Relaxed crystal structures

Eu3Ni4Ga4 (I-43m), relaxed in PBE:
{"group": "I-43m", "cell": {"a": 7.474}, "sites": [["Eu", "6b", 0, 0.5, 0.5], ["Ni", "8c", 0.1208, 0.1208, 0.1208], ["Ga", "8c", 0.3031, 0.3031, 0.3031]]}

Ni2MnGa (Fm-3m), relaxed in PBE:
{"group": "Fm-3m", "cell": {"a": 5.804}, "sites": [["Ga", "4a", 0, 0, 0], ["Mn", "4b", 0.5, 0.5, 0.5], ["Ni", "8c", 0.25, 0.25, 0.25]]}

Ni2FeGa (I4/mmm), relaxed in PBE:
{"group": "I4/mmm", "cell": {"a": 3.675, "c": 7.01}, "sites": [["Ga", "2a", 0, 0, 0], ["Fe", "2b", 0, 0, 0.5], ["Ni", "4d", 0, 0.5, 0.25]]}

Fe2NiGa (F-43m), relaxed in PBE:
{"group": "F-43m", "cell": {"a": 5.756}, "sites": [["Ga", "4a", 0, 0, 0], ["Fe", "4b", 0.5, 0.5, 0.5], ["Fe", "4c", 0.25, 0.25, 0.25], ["Ni", "4d", 0.75, 0.75, 0.75]]}

Co2NiGa (I-4m2), relaxed in PBE:
{"group": "I-4m2", "cell": {"a": 3.678, "c": 6.802}, "sites": [["Ga", "2a", 0, 0, 0], ["Co", "2b", 0, 0, 0.5], ["Co", "2c", 0, 0.5, 0.25], ["Ni", "2d", 0, 0.5, 0.75]]}

Fe2NiGa (P42/mmc), relaxed in PBE:
{"group": "P4_2/mmc", "cell": {"a": 3.835, "c": 6.493}, "sites": [["Ga", "2c", 0, 0.5, 0], ["Fe", "2d", 0, 0.5, 0.5], ["Fe", "2e", 0, 0, 0.25], ["Ni", "2f", 0.5, 0.5, 0.25]]}

Fe2NiGa (P4/nmm), relaxed in PBE:
{"group": "P4/nmm", "origin": 1, "cell": {"a": 4.08, "c": 5.728}, "sites": [["Ni", "2a", 0, 0, 0], ["Fe", "2b", 0, 0, 0.5], ["Ga", "2c", 0, 0.5, 0.243], ["Fe", "2c", 0, 0.5, 0.7396]]}

Fe2NiGa (Imma), relaxed in PBE:
{"group": "Imma", "cell": {"a": 5.915, "b": 11.333, "c": 5.689}, "sites": [["Ga", "4a", 0, 0, 0], ["Fe", "4b", 0, 0, 0.5], ["Ga", "4e", 0, 0.25, 0.5053], ["Fe", "4e", 0, 0.25, 0.0127], ["Fe", "8g", 0.25, 0.1251, 0.25], ["Ni", "8g", 0.25, 0.6249, 0.25]]}

Fe2NiGa (P42/mmc), relaxed in PBE:
{"group": "P4_2/mmc", "cell": {"a": 3.644, "c": 7.264}, "sites": [["Ga", "2e", 0, 0, 0.25], ["Fe", "2f", 0.5, 0.5, 0.25], ["Fe", "2c", 0, 0.5, 0], ["Ni", "2d", 0, 0.5, 0.5]]}

Ni2MnGa (I4/mmm), relaxed in PBE:
{"group": "I4/mmm", "cell": {"a": 3.8, "c": 6.744}, "sites": [["Ga", "2a", 0, 0, 0], ["Mn", "2b", 0, 0, 0.5], ["Ni", "4d", 0, 0.5, 0.25]]}

MnNiGa (P63/mmc), relaxed in PBE:
{"group": "P6_3/mmc", "cell": {"a": 4.13, "c": 5.183}, "sites": [["Mn", "2a", 0, 0, 0], ["Ga", "2c", "1/3", "2/3", 0.25], ["Ni", "2d", "1/3", "2/3", 0.75]]}
